Relaxed surfaces of Ag2GaAlTe4 (I-4)

Miller indices refer to the conventional cell with roughly a = 6.4 Å, c = 12.2 Å. A slab's termination, or an adsorbate's site, needn't be the most stable one. Unless it was free, the lattice is the bulk crystal's, which may come from another functional.

A (101) slab (6 Ag, 3 Al, 3 Ga and 12 Te atoms), relaxed in r2SCAN+rVV10 with the first 10 atoms held:
24
Lattice="6.3447 0 0 -3.1723 6.7994 0 0 0 30.4208" pbc="T T F"
Ag 0 6.499 11.997
Te -1.586 4.375 12.812
Ga 0 2.359 13.4
Te 4.884 0.284 14.099
Al 3.172 5.019 14.803
Te 1.586 3.012 15.397
Ag 3.172 0.879 16.206
Te -1.711 5.604 16.905
Ag 0 3.539 17.609
Te 4.758 1.415 18.424
Te 1.656 0.564 7.292
Te 4.804 3.152 8.244
Ga -0.399 5.442 8.515
Al -0.012 1.218 9.164
Te 1.714 5.889 9.897
Ag 3.327 3.667 10.53
Te 1.438 1.762 11.294
Ga 3.181 6.218 19.012
Te 1.752 4.093 19.682
Al 3.272 2.081 20.508
Te -1.443 6.752 20.949
Ag -0.363 4.152 21.401
Ag -0.144 1.338 22.156
Te 4.127 2.767 22.849

A (102) slab (10 Ag, 5 Al, 5 Ga and 20 Te atoms), relaxed in r2SCAN+rVV10 with the first 8 atoms held:
40
Lattice="6.3447 0 0 0 17.484 0 0 0 23.3015" pbc="T T F"
Ag 3.172 1.835 11.647
Te 1.586 4.115 11.565
Al 3.172 6.206 11.647
Te 1.711 8.388 11.643
Ga 3.172 10.577 11.647
Ag 3.172 14.948 11.647
Te 1.461 17.13 11.643
Te 1.586 12.675 11.737
Te 1.424 8.816 6.745
Te 1.705 12.976 7.038
Te 1.203 4.253 7.111
Te 1.477 17.141 7.35
Ag 2.63 2.124 7.933
Ag 2.493 6.548 7.92
Al 2.614 10.686 7.885
Ga 2.79 15.063 8.078
Ag 0.343 8.326 9.228
Ga 0.033 4.18 9.357
Ag 0.154 12.638 9.353
Te 4.874 1.956 9.459
Te 4.745 6.269 9.537
Te 4.644 10.542 9.458
Te 4.906 15.011 9.483
Al 6.304 17.285 9.484
Te 4.903 1.758 13.813
Te 4.667 6.21 13.816
Te 4.727 10.548 13.777
Te 4.867 14.807 13.827
Ga 6.297 16.961 13.8
Al 0.046 12.61 13.941
Ag 0.17 4.098 13.957
Ag 0.291 8.48 14.038
Al 2.753 1.732 15.166
Ag 2.613 14.666 15.342
Ga 2.669 6.101 15.431
Ag 2.463 10.257 15.374
Te 1.464 17.142 15.937
Te 1.189 12.546 16.2
Te 1.734 3.816 16.271
Te 1.432 7.978 16.499

A (110) slab (6 Ag, 3 Al, 3 Ga and 12 Te atoms), relaxed in r2SCAN+rVV10 with the first 8 atoms held:
24
Lattice="7.503 0 0 -2.1378 7.192 0 0 0 25.7927" pbc="T T F"
Te 0.185 2.771 11.686
Ag 0 0 11.775
Ga 2.683 3.596 11.775
Te 2.762 6.225 11.863
Te 3.839 2.623 13.93
Al 3.752 0 14.018
Ag -1.069 3.596 14.018
Te -0.875 6.361 14.106
Te 2.871 6.458 6.765
Te -0.034 2.719 7.351
Ga 7.022 0.205 7.928
Ag 2.342 4.099 7.981
Ag 1.955 7.032 9.294
Al -1.075 3.67 9.545
Te -0.848 6.3 9.469
Te 3.979 2.703 9.677
Te 2.908 6.287 16.105
Ga -0.013 0.077 16.24
Te 0.227 2.704 16.327
Ag 3.071 3.419 16.524
Ag 3.416 0.471 17.81
Al 5.909 3.801 17.819
Te -1.111 6.295 18.428
Te 3.952 2.821 19.054

A (101) slab (6 Ag, 3 Al, 3 Ga and 12 Te atoms), relaxed in r2SCAN+rVV10 with the first 10 atoms held:
24
Lattice="6.3447 0 0 -3.1723 6.7994 0 0 0 30.4258" pbc="T T F"
Te 1.586 5.972 12.002
Ag 3.172 3.839 12.812
Te 1.461 1.765 13.511
Ag 0 6.499 14.215
Te -1.586 4.375 15.029
Ga 0 2.359 15.618
Te 4.884 0.284 16.317
Al 3.172 5.019 17.021
Te 1.586 3.012 17.614
Ag 3.172 0.879 18.424
Te 0.956 4.631 7.584
Ag 3.027 6.071 8.258
Ag 2.821 3.234 8.984
Te 1.725 0.645 9.479
Ga 0.091 5.304 9.928
Te -1.436 3.276 10.725
Al 0.001 1.169 11.406
Te -1.717 5.596 19.117
Ag 0.174 3.697 19.911
Te 4.887 1.492 20.519
Ga 3.17 6.152 21.243
Al 2.751 1.929 21.859
Te 1.649 4.234 22.177
Te 1.615 0.064 23.138

A (102) slab (20 Ag, 10 Al, 10 Ga and 40 Te atoms), relaxed in r2SCAN+rVV10 with the first 32 atoms held:
80
Lattice="6.3447 0 0 0 34.968 0 0 0 25.3119" pbc="T T F"
Te 4.759 10.554 11.393
Te 4.759 28.038 11.393
Ag 0 3.903 11.475
Te 4.634 6.085 11.471
Ag 0 8.274 11.475
Al 0 12.645 11.475
Te 4.884 14.827 11.471
Ga 0 17.016 11.475
Ag 0 21.387 11.475
Te 4.634 23.569 11.471
Ag 0 25.758 11.475
Al 0 30.129 11.475
Te 4.884 32.311 11.471
Ga 0 34.5 11.475
Te 4.758 1.631 11.565
Te 4.758 19.115 11.565
Te 1.586 16.994 13.575
Te 1.586 34.478 13.575
Al 3.172 1.601 13.657
Te 1.711 3.783 13.653
Ga 3.172 5.972 13.657
Te 1.586 8.07 13.747
Ag 3.172 10.343 13.657
Te 1.461 12.525 13.653
Ag 3.172 14.714 13.657
Al 3.172 19.085 13.657
Te 1.711 21.267 13.653
Ga 3.172 23.456 13.657
Te 1.586 25.554 13.747
Ag 3.172 27.827 13.657
Te 1.461 30.009 13.653
Ag 3.172 32.198 13.657
Te 5.222 5.61 7.652
Te 1.07 4.33 8.906
Te 1.323 21.66 8.972
Te 0.846 34.456 9.01
Te 1.655 8.277 9.083
Te 1.571 25.839 9.086
Te 1.169 17.119 9.207
Al 3.156 6.061 9.304
Te 1.428 12.58 9.284
Te 1.449 30.133 9.292
Ag 2.934 0.715 9.935
Ga 2.708 10.438 9.872
Al 2.561 23.578 9.937
Ga 2.67 27.985 9.942
Ag 2.658 32.624 9.923
Ag 2.624 14.991 9.965
Ag 2.482 19.387 9.986
Te 4.893 5.821 15.715
Te 4.859 10.17 15.811
Ga 6.287 12.349 15.804
Te 4.9 14.627 15.832
Te 4.663 19.095 15.835
Te 4.739 23.421 15.781
Te 4.87 27.677 15.813
Ga 6.26 29.864 15.822
Te 4.399 1.416 15.935
Ag 0.102 3.295 15.876
Al 0.068 7.994 15.924
Ag 0.146 16.98 15.948
Te 4.82 32.112 15.864
Al 0.054 25.493 15.953
Ag 0.1 34.425 15.955
Ag 0.313 21.358 16.057
Ga 1.863 1.797 17.102
Ag 3.075 6.965 17.238
Al 2.736 14.602 17.166
Ag 2.604 27.576 17.322
Al 2.659 32.199 17.26
Ag 2.643 9.965 17.384
Ag 2.471 23.142 17.387
Ga 2.668 18.981 17.457
Te 1.492 12.487 17.923
Te 1.447 30.027 17.938
Te 1.215 25.437 18.205
Te 0.962 8.032 18.344
Te 1.71 16.684 18.263
Te 1.603 34.269 18.297
Te 1.445 20.866 18.524

A (001) slab (12 Ag, 6 Al, 6 Ga and 24 Te atoms), relaxed in r2SCAN+rVV10 with the first 28 atoms held:
48
Lattice="8.9728 0 0 0 8.9728 0 0 0 32.4418" pbc="T T F"
Te 8.884 2.155 11.705
Te 4.575 2.331 11.705
Te 4.398 6.641 11.705
Te 0.089 6.818 11.705
Ga 0 0 13.214
Ag 4.486 0 13.214
Ag 0 4.486 13.214
Ga 4.486 4.486 13.214
Te 2.155 0.089 14.723
Te 2.331 4.398 14.723
Te 6.641 4.575 14.723
Te 6.818 8.884 14.723
Al 2.243 2.243 16.221
Ag 6.73 2.243 16.221
Ag 2.243 6.73 16.221
Al 6.73 6.73 16.221
Te 4.398 2.155 17.719
Te 0.089 2.331 17.719
Te 8.884 6.641 17.719
Te 4.575 6.818 17.719
Ag 0 0 19.228
Ga 4.486 0 19.228
Ga 0 4.486 19.228
Ag 4.486 4.486 19.228
Te 6.641 0.089 20.737
Te 6.818 4.398 20.737
Te 2.155 4.575 20.737
Te 2.331 8.884 20.737
Ga 4.212 2.004 8.141
Te 2.515 8.612 8.428
Te 6.398 0.187 8.663
Te 7.501 4.438 8.705
Te 1.383 4.491 8.721
Ag 0.062 0.522 8.923
Ag 2.24 2.092 10.083
Ag 6.723 6.738 10.146
Al 6.793 2.277 10.175
Al 2.197 6.661 10.18
Ag 1.834 2.242 22.299
Al 6.746 2.196 22.277
Al 2.159 6.736 22.268
Ag 6.768 6.789 22.373
Te 4.501 2.485 23.607
Ga 5.575 4.77 23.721
Ag 8.276 4.793 23.855
Te 4.307 6.966 23.895
Te 0.196 7.314 23.853
Te 8.638 2.146 24.013

A (103) slab (16 Ag, 8 Al, 8 Ga and 32 Te atoms), relaxed in r2SCAN+rVV10 with the first 26 atoms held:
64
Lattice="11.6964 0 0 3.4417 12.2137 0 0 0 27.9572" pbc="T T F"
Al 10.661 0.292 11.437
Al 12.382 6.399 11.437
Te 1.422 1.117 11.856
Te 3.143 7.224 11.856
Ga 4.813 5.236 12.284
Ga 6.534 11.342 12.284
Te 5.487 0.102 12.779
Te 7.208 6.209 12.779
Ag 8.94 4.072 13.131
Ag 10.661 10.179 13.131
Te 11.466 5.139 13.55
Te 13.186 11.246 13.55
Ag 1.371 2.909 13.979
Ag 3.092 9.016 13.979
Te 3.97 3.825 14.34
Te 5.691 9.932 14.34
Al 5.499 1.746 14.826
Al 7.22 7.853 14.826
Te 7.956 2.572 15.245
Te 9.677 8.679 15.245
Ga 9.626 0.583 15.673
Ga 11.347 6.69 15.673
Te 12.021 1.557 16.168
Te 13.742 7.664 16.168
Ag 3.778 5.527 16.521
Ag 5.499 11.634 16.521
Te 4.568 7.107 6.933
Te 2.879 1.179 7.218
Te 10.161 11.973 8.143
Te 8.288 5.837 8.27
Ag 0.746 0.228 8.543
Al 5.701 5.617 8.545
Al 7.617 11.768 8.64
Te 12.28 4.879 9.271
Ag 4.043 7.911 9.409
Ga 11.551 10.312 9.515
Te 14.128 10.624 9.536
Ag 2.174 2.573 9.597
Ga 9.811 4.251 9.597
Te 6.513 9.912 10.044
Te 4.802 3.736 10.109
Ag 6.274 1.358 10.427
Ag 7.984 7.562 10.474
Te 8.952 2.261 10.953
Te 10.669 8.419 10.967
Te 4.643 0.445 16.919
Te 6.392 6.526 16.915
Ag 7.95 4.073 17.623
Ag 9.68 10.223 17.606
Te 10.476 5.305 17.703
Te 12.237 11.396 17.736
Al 12.073 3.236 18.279
Al 13.615 9.163 18.366
Ga 4.727 2.537 18.515
Te 4.474 10.011 18.524
Ga 6.601 8.541 18.559
Te 2.801 4.198 18.762
Ag 8.882 1.541 19.245
Ag 10.628 7.68 19.239
Ag 0.518 0.106 19.707
Te 6.734 3.125 19.884
Te 8.524 9.284 19.923
Te 11.178 2.372 20.517
Te 12.969 8.143 20.511
